Relaxed structures from a DFT study of an interstitial O2 molecule in amorphous In-Ga-Zn oxide (In:Ga:Zn = 3:2:1)

They can include metastable forms and reference structures, such as a clean host or a free molecule. Learned potentials proposed many of the starting structures, and made any amorphous part.

A periodic cell (Ga24In36O104Zn12, charge -2), relaxed in HSE06:
176
Lattice="13.0751 0 0 0 13.0751 0 0 0 13.0751" pbc="T T T"
O 9.969 2.951 0.002
O 4.528 5.365 0.156
O 5.122 6.675 0.216
In 7.709 7.419 0.413
O 11.672 0.408 0.458
In 8.303 1.845 0.612
Zn 2.318 2.825 0.629
In 12.261 2.378 0.726
O 1.105 1.241 0.808
In 9.454 4.79 0.764
Zn 12.624 7.327 0.885
O 0.521 3.966 1.024
O 6.064 8.759 1.002
O 10.787 11.051 0.952
O 0.971 11.663 0.955
In 7.039 12.137 1.066
In 5.857 4.23 1.289
O 7.546 5.454 1.271
O 3.297 9.168 1.279
O 3.476 0.008 1.527
Ga 9.622 9.62 1.642
In 12.665 10.18 1.571
Ga 4.518 7.684 1.707
O 9.069 0.37 1.837
O 11.185 8.439 1.829
O 6.531 0.844 2.049
O 3.942 3.208 1.953
O 8.022 10.819 2.232
Ga 1.674 13.025 2.164
Zn 4.648 1.298 2.31
O 10.832 5.154 2.304
O 3.341 6.324 2.284
O 8.596 8.117 2.416
O 8.563 3.085 2.543
In 10.838 12.577 2.463
O 0.293 6.795 2.581
In 12.987 4.759 2.845
Ga 3.368 10.351 2.766
O 11.999 2.636 2.939
In 6.797 9.236 3.013
O 5.156 10.766 3.091
O 12.782 12.875 3.117
Ga 3.594 4.675 3.228
In 10.281 7.013 3.211
O 5.53 7.643 3.344
O 5.648 4.714 3.417
O 1.675 1.388 3.502
Zn 10.272 3.605 3.468
O 10.279 10.456 3.484
O 2.321 11.722 3.466
In 8.082 1.099 3.591
O 0.014 9.985 3.57
Zn 7.619 4.455 3.732
In 1.994 7.088 3.688
O 1.807 4.61 3.765
O 2.9 8.997 3.921
Ga 12.944 1.484 4.087
Zn 8.626 11.309 4.152
O 4.622 0.801 4.314
O 9.02 5.675 4.293
O 9.834 13.049 4.331
Ga 11.541 9.59 4.5
Ga 5.457 6.341 4.622
Ga 2.887 1.272 4.83
In 0.65 11.644 4.782
In 5.338 11.906 4.8
O 7.394 2.601 4.931
O 12.168 5.134 4.924
O 3.722 5.856 4.947
O 11.253 7.846 4.915
O 7.462 9.87 4.884
O 7.257 12.653 4.916
O 10.322 2.854 5.258
O 3.478 2.877 5.503
O 12.569 0.29 5.616
O 0.289 2.7 5.596
Zn 1.839 4.011 5.61
O 1.487 7.567 5.679
Ga 2.749 9.252 5.71
In 5.475 2.216 5.796
O 6.676 6.121 5.922
O 11.925 10.736 5.95
Ga 11.8 3.686 6.002
O 2.092 0.225 6.106
In 8.777 6.351 6.239
In 12.632 6.707 6.246
O 4.155 10.957 6.165
In 10.711 12.628 6.196
Ga 8.743 2.709 6.26
O 1.56 10.484 6.374
O 4.026 8.281 6.578
Ga 8.108 9.762 6.578
O 9.211 11.275 6.915
O 5.622 0.367 7.035
Zn 0.58 1.226 6.965
O 8.609 4.337 6.989
In 2.984 6.471 6.993
O 8.996 8.284 6.976
O 8.992 1.099 7.109
O 1.193 5.179 7.058
In 7.516 12.596 7.18
O 6.178 2.998 7.524
O 10.607 6.274 7.48
Zn 6.436 4.98 7.624
O 6.788 10.584 7.573
In 3.034 12.186 7.556
In 13.058 10.076 7.68
O 11.657 3.762 7.803
In 5.009 9.63 7.783
O 4.477 5.302 7.861
O 12.803 7.962 7.946
O 11.09 12.935 8.282
In 10.565 8.069 8.542
In 0.45 3.952 8.711
In 9.74 4.641 8.708
In 5.368 1.523 8.82
O 0.491 1.75 8.766
O 0.96 11.7 8.82
O 3.457 0.652 8.906
O 7.724 5.904 8.858
O 2.595 7.412 8.899
O 11.384 10.015 8.901
O 3.554 10.659 8.893
Ga 9.717 1.022 9.039
Zn 9.935 11.3 8.963
O 5.636 8.087 9.085
O 2.424 3.563 9.269
O 8.414 12.682 9.279
Ga 4.019 4.455 9.383
O 9.398 2.72 9.525
Ga 7.29 7.425 9.723
O 8.861 8.467 9.741
In 12.641 0.127 9.803
In 0.767 7.277 9.907
Ga 4.089 7.564 9.97
Ga 2.111 10.794 10.023
O 5 3.117 10.104
In 2.416 1.799 10.318
O 0.296 5.312 10.256
O 0.981 9.347 10.389
O 6.068 0.615 10.575
O 10.407 4.943 10.591
O 4.169 5.839 10.614
O 11.603 7.77 10.55
O 10.744 0.771 10.699
Ga 7.351 12.461 10.829
O 7.113 10.646 10.944
O 9.995 10.733 10.991
Zn 10.621 2.95 11.096
In 12.041 9.771 11.088
O 1.088 0.501 11.198
O 3.982 8.813 11.325
Ga 8.584 9.51 11.261
O 7.032 7.968 11.508
O 12.4 11.754 11.53
Ga 10.908 6.367 11.551
Zn 5.459 2.174 11.711
O 12.453 3.021 11.785
O 2.588 11.128 11.759
O 1.906 7.036 11.985
O 3.632 1.521 12.078
O 2.165 4.077 12.136
Ga 0.316 4.585 12.095
Ga 3.075 5.647 12.081
In 5.689 9.588 12.146
In 10.387 12.402 12.24
O 8.239 12.967 12.441
In 2.197 9.076 12.499
In 3.704 12.617 12.627
O 12.249 5.926 12.725
O 9.516 6.518 12.752
Ga 0.342 12.877 12.758
O 5.483 11.575 12.916
O 0.104 9.041 12.993
O 6.628 2.846 13.053
O 8.78 9.264 13.061
